Relaxed structures: Im-3m Nb(111) on P-3m1 BaMg2Bi2(0001)

1 cell of Nb(111) on 1 of BaMg2Bi2(0001), with [01-1] along [11-20]; the film is strained by +4.3% and +4.3% in the plane and −5.0% along its normal. The learned potential PET-MAD placed the film on the substrate, for up to three pairs of terminations. DFT then relaxed up to 6 Å on each side of the interface, with the rest of the substrate held and the rest of the film rigid, and the same atoms of each slab alone.

The interface (Ba3Bi6Mg6Nb13), relaxed in r2SCAN+rVV10:
28
Lattice="4.8605 0 0 -2.4302 4.2093 0 0 0 48" pbc="T T F"
Mg 2.427 1.406 6.928
Bi -0.001 2.807 7.48
Ba 0.003 0.004 9.781
Bi 2.43 1.403 11.983
Mg 0 2.806 12.915
Mg 2.43 1.403 14.93
Bi 0 2.806 15.862
Ba 0 0 18.047
Bi 2.43 1.403 20.232
Mg 0 2.806 21.163
Mg 2.43 1.403 23.178
Bi 0 2.806 24.11
Ba 2.428 4.206 26.264
Bi 2.424 1.398 28.458
Mg -0.006 2.798 29.511
Nb 2.418 4.203 30.669
Nb 2.438 1.382 31.451
Nb 0.006 2.786 32.338
Nb 2.424 4.195 33.197
Nb 2.417 1.393 34.165
Nb -0.021 2.799 35.056
Nb 2.416 4.198 35.901
Nb 2.415 1.393 36.813
Nb -0.015 2.798 37.717
Nb 2.415 4.201 38.586
Nb 2.418 1.399 39.616
Nb -0.013 2.802 40.356
Nb 2.415 4.206 41.038

The strained slab of Im-3m Nb(111) alone (Nb13), relaxed in r2SCAN+rVV10:
13
Lattice="4.8605 0 0 -2.4302 4.2093 0 0 0 24" pbc="T T F"
Nb 2.424 4.19 6.928
Nb 2.428 1.381 7.643
Nb -0.005 2.785 8.34
Nb 2.429 4.186 9.36
Nb 2.422 1.383 10.276
Nb -0.019 2.792 11.14
Nb 2.416 4.192 12.003
Nb 2.416 1.387 12.915
Nb -0.015 2.791 13.82
Nb 2.416 4.195 14.688
Nb 2.419 1.392 15.718
Nb -0.012 2.796 16.459
Nb 2.416 4.199 17.14
